KGeF2I (P21/m)

This crystal was built from KGeF2Cl (P21/m; itself a constructed crystal) by replacing Cl by I.

How was it computed?
The geometry is from PBEsol (VASP, 520 eV cutoff) under symmetry constraints. Single-point runs followed with the hybrid HSE06 (VASP). Values from the machine-learned potential SevenNet-0+D3(BJ) follow a separate relaxation.

Computing times, on virtual CPUs of a shared Intel Xeon server
Method | k-points | One run
PBEsol (VASP) | 5×4×4 | 5.7 min on 2 CPUs
HSE06 (VASP) | 3×2×2 | 3.1 min on 12 CPUs
SevenNet-0+D3(BJ) | n/a | under 1 s on 1 CPU
One run is the wall time to compute the 10-atom cell from scratch, at fixed geometry with those k-points, plus any analysis of its bands, orbitals and charges, which differs between methods.

Spin-orbit coupling is left out of the properties listed below, though the crystal holds I. The formation energy's elemental references include the I2 molecule.

Where are the atoms?
{"space_group": "P21/m (No. 11)", "abc_angstrom": [6.08, 6.22, 7.417], "angles": [90, 102.92, 90], "sites": [["F", "4f", 0.2093, 0.0414, 0.6735], ["I", "2e", 0.2439, 0.75, 0.1317], ["K", "2e", 0.1088, 0.25, 0.3483], ["Ge", "2e", 0.2665, 0.25, 0.8574]]}

What does the calculation predict?
Property | PBEsol | HSE06 | SevenNet-0+D3(BJ)
Band gap (eV) | 1.96 | 2.64 | n/a
Formation energy (eV/atom) | −1.949 | n/a | −2.046
Volume per atom (Å³) | 27.34 | n/a | 26.44
Bulk modulus (GPa) | 11 | n/a | 15
Shear modulus (GPa) | 5 | n/a | 7
Debye temperature from elasticity (K) | 137 | n/a | 159

In PBEsol the gap is nearly direct; the valence edge is mainly I p and Ge s; the conduction edge is mainly Ge p. Local-orbital optB88-vdW in the program SIESTA has no result, as its relaxation didn't settle in 14 steps. r2SCAN in the program VASP has no result, as it relaxes the crystal to another structure.

What is known of its stability?
At 0 K, PBEsol finds no imaginary vibration at the zone centre.